Relaxed structures from a DFT study of an N vacancy in a stack of monoclinic ZrO2(010) between TiN(001) electrodes

They can include metastable forms and reference structures, such as a clean host or a free molecule. Learned potentials proposed many of the starting structures, and made any amorphous part.

A periodic cell (N59O112Ti60Zr56, net moment 0.6 μB), relaxed in r2SCAN:
287
Lattice="10.6607 0 0 3.6445 10.1684 0 0.1102 0.0105 29.9772" pbc="T T T"
Ti 9.609 1.453 0.017
Ti 5.575 2.352 0.033
N 5.868 4.389 0.045
Ti 3.795 4.822 0.048
N 12.353 5.218 0.043
Ti 10.267 5.687 0.032
N 8.223 6.075 0.002
Ti 4.477 8.937 0.042
Ti 3.171 0.571 0.077
N 7.597 1.867 0.069
Ti 7.902 3.971 0.098
Ti 6.185 6.475 0.057
Ti 12.643 7.246 0.084
N 10.617 7.76 0.064
Ti 8.55 8.124 0.086
N 6.477 8.619 0.064
Ti 10.88 9.925 0.096
Ti 9.998 3.514 2.049
Ti 5.223 0.152 2.106
N 3.143 0.576 2.101
Ti 1.07 0.986 2.074
N 9.669 1.415 2.097
N 5.526 2.272 2.113
Ti 3.444 2.707 2.102
N 1.391 3.103 2.079
N 7.927 3.959 2.108
Ti 5.842 4.377 2.147
N 3.772 4.805 2.111
Ti 12.359 5.22 2.13
N 10.296 5.644 2.115
N 6.162 6.497 2.116
Ti 4.092 6.912 2.133
N 12.684 7.341 2.126
Ti 10.623 7.755 2.145
N 8.548 8.196 2.133
Ti 6.47 8.621 2.138
N 4.404 9.037 2.096
Ti 12.991 9.476 2.055
N 10.932 9.887 2.147
Ti 7.609 1.846 2.153
Ti 8.231 6.081 2.156
N 5.217 0.145 4.211
Ti 3.141 0.574 4.203
N 1.075 0.991 4.207
Ti 9.676 1.411 4.23
N 7.599 1.837 4.234
Ti 5.521 2.267 4.227
N 3.459 2.685 4.205
Ti 1.38 3.109 4.234
N 9.985 3.529 4.228
Ti 7.931 3.945 4.227
N 5.85 4.376 4.234
Ti 3.772 4.792 4.215
N 12.366 5.227 4.237
Ti 10.304 5.636 4.231
N 8.234 6.071 4.23
Ti 6.164 6.488 4.221
N 4.093 6.918 4.207
Ti 12.676 7.358 4.219
Ti 8.554 8.198 4.226
N 6.477 8.616 4.228
Ti 4.392 9.051 4.222
N 13 9.465 4.234
Ti 10.95 9.88 4.248
N 10.614 7.766 4.251
Ti 5.198 0.153 6.296
N 3.14 0.561 6.33
Ti 1.077 0.987 6.284
Ti 7.606 1.813 6.315
N 5.529 2.257 6.345
Ti 3.448 2.66 6.304
N 1.392 3.107 6.332
N 7.918 3.941 6.321
Ti 5.854 4.385 6.339
N 3.782 4.8 6.3
N 10.305 5.645 6.338
Ti 8.241 6.065 6.298
N 6.165 6.501 6.308
Ti 4.089 6.939 6.272
N 12.683 7.351 6.33
N 8.543 8.195 6.329
Ti 6.479 8.607 6.322
N 4.412 9.039 6.333
N 10.93 9.885 6.337
N 9.67 1.411 6.357
Ti 9.982 3.522 6.411
Ti 12.373 5.219 6.358
Ti 10.609 7.769 6.367
Ti 13.025 9.482 6.407
Ti 3.82 4.814 8.346
N 5.203 0.142 8.404
Ti 3.266 0.556 8.435
Ti 9.536 1.457 8.428
Ti 5.496 2.236 8.42
N 3.436 2.655 8.398
Ti 1.466 3.213 8.387
Ti 7.901 3.937 8.379
Ti 10.245 5.634 8.393
N 8.238 6.056 8.384
Ti 6.189 6.52 8.377
N 4.109 6.917 8.359
Ti 12.731 7.358 8.391
Ti 8.48 8.205 8.382
Ti 4.449 8.869 8.397
Ti 10.861 9.909 8.376
N 7.563 1.818 8.475
N 5.857 4.379 8.471
N 12.39 5.257 8.493
N 10.591 7.763 8.51
N 6.473 8.614 8.522
N 9.978 3.523 8.592
N 13.066 9.508 8.583
O 2.921 0.482 10.348
O 3.872 4.814 10.418
O 6.225 6.526 10.42
O 4.472 9.017 10.437
O 1.377 3.233 10.477
O 7.826 3.7 10.549
O 11.029 9.769 10.466
O 5.583 2.383 10.615
O 12.601 7.457 10.646
O 8.433 8.217 10.58
O 9.45 1.465 10.662
Zr 5.862 4.55 10.687
Zr 2.013 5.337 10.697
O 10.465 5.612 10.671
Zr 10.356 7.765 10.682
Zr 9.827 3.609 10.778
Zr 13.245 9.486 10.824
Zr 6.427 8.491 10.983
Zr 7.209 1.508 11.28
Zr 1.811 1.516 11.591
O 10.823 3.036 12.644
O 0.509 0.345 12.672
O 5.477 4.739 12.739
O 6.778 9.865 12.722
O 12.284 9.956 12.716
O 6.024 0.507 12.781
O 2.419 5.31 12.788
O 5.389 7.59 12.773
O 10.573 7.636 12.782
O 8.316 5.186 12.865
O 2.841 2.415 13.031
O 7.971 2.457 13.023
Zr 9.717 1.425 13.691
Zr 4.162 6.127 13.711
Zr 4.425 1.202 13.781
Zr 9.432 6.359 13.938
Zr 1.474 3.869 14.11
Zr 6.951 4.12 14.054
Zr 10.841 9.318 14.072
Zr 5.501 9.114 14.174
O 4.984 2.895 14.734
O 3.791 7.938 14.732
O 9.046 8.161 14.739
O 10.319 2.833 15.084
O 10.828 5.36 15.051
O 8.654 0.373 15.238
O 5.456 5.391 15.233
O 0.674 0.264 15.337
O 3.343 0.295 15.271
O 2.834 5.276 15.265
O 5.988 0.342 15.386
O 8.108 5.42 15.381
O 2.246 2.857 15.633
O 11.798 8.027 15.56
O 7.491 2.958 15.702
O 6.48 8.017 15.663
Zr 13.57 9.083 16.25
Zr 4.031 3.886 16.281
Zr 9.255 3.894 16.413
Zr 8.255 9.116 16.375
Zr 11.967 6.29 16.711
Zr 2 1.151 16.803
Zr 7.338 1.2 16.811
Zr 6.598 6.279 16.784
O 2.978 7.348 17.393
O 8.315 7.368 17.45
O 3.83 2.199 17.459
O 9.083 2.239 17.569
O 10.512 4.919 17.734
O 5.166 4.874 17.795
O 4.227 9.925 17.838
O 2.501 4.874 17.903
O 6.888 9.961 17.937
O 9.564 9.957 17.884
O 12.233 9.952 17.908
O 7.833 4.89 17.965
O 1.102 2.258 18.226
O 10.994 7.338 18.246
O 6.444 2.273 18.284
O 5.638 7.312 18.298
Zr 3.888 6.242 18.905
Zr 9.255 6.27 18.933
Zr 10.05 1.128 18.978
Zr 4.724 1.185 18.994
Zr 6.521 4.011 19.399
Zr 11.868 3.987 19.359
Zr 5.644 9.051 19.395
Zr 10.972 9.079 19.4
O 4.759 2.94 20.058
O 10.109 2.898 20.057
O 3.877 7.983 20.064
O 9.231 7.991 20.099
O 2.61 5.399 20.437
O 10.619 5.372 20.428
O 0.802 0.278 20.486
O 3.464 0.275 20.502
O 6.124 0.294 20.531
O 8.78 0.273 20.515
O 5.275 5.394 20.502
O 7.957 5.396 20.462
O 2.126 2.899 20.81
O 7.397 2.91 20.883
O 6.588 8.014 20.901
O 11.853 8.002 20.907
Zr 9.169 3.937 21.504
Zr 3.836 3.998 21.524
Zr 13.638 9.009 21.54
Zr 8.326 9.044 21.586
Zr 2.086 1.153 21.991
Zr 11.86 6.231 21.983
Zr 6.568 6.269 22.006
Zr 7.359 1.229 22.095
O 3.793 2.3 22.654
O 9.094 2.263 22.703
O 2.844 7.352 22.721
O 8.262 7.364 22.826
O 10.475 4.794 22.929
O 4.209 9.929 22.984
O 9.505 10.07 23.023
O 2.461 4.822 23.093
O 5.135 4.845 23.062
O 7.769 4.849 23.101
O 1.021 2.268 23.313
O 5.46 7.359 23.322
O 6.862 10.108 23.366
O 10.868 7.276 23.473
O 12.125 10.089 23.472
O 6.427 2.343 23.568
Zr 9.264 5.962 24.125
Zr 10.143 1.183 24.152
Zr 3.829 6.213 24.156
Zr 4.704 1.425 24.267
Zr 10.592 9.019 24.543
Zr 12.05 3.8 24.632
Zr 5.514 8.961 24.587
Zr 6.379 4.213 24.702
O 2.763 2.603 25.478
O 10.241 2.642 25.521
O 10.644 5.009 25.546
O 4.011 7.791 25.499
O 5.623 0.076 25.616
O 0.845 0.294 25.591
O 5.182 5.545 25.617
O 2.392 5.644 25.607
O 5.188 2.883 25.656
O 7.947 5.227 25.679
O 9.632 7.397 25.654
O 6.899 8.28 25.804
O 11.959 8.669 25.964
Zr 11.507 6.641 26.537
Zr 7.827 6.982 26.915
Zr 3.781 2.977 27.319
Zr 4.311 6.745 27.303
Zr 10.162 3.627 27.413
Zr 1.301 0.828 27.593
Zr 5.42 0.166 27.73
O 3.335 0.827 27.729
O 9.904 1.325 27.846
O 1.489 2.99 27.833
Zr 12.889 9.44 27.777
O 10.366 5.645 27.925
O 12.929 7.284 27.928
O 4.388 9.004 27.923
O 5.544 2.206 28.026
O 3.862 4.856 27.952
O 6.197 6.572 27.985
O 8.706 8.329 28.045
O 11.019 10.056 28.017
N 10.081 3.55 29.814
N 1.205 0.961 29.87
N 3.563 2.729 29.915
N 4.208 6.917 29.925
N 13.083 9.46 29.917
N 5.311 0.167 29.965
Ti 1.493 3.21 29.97
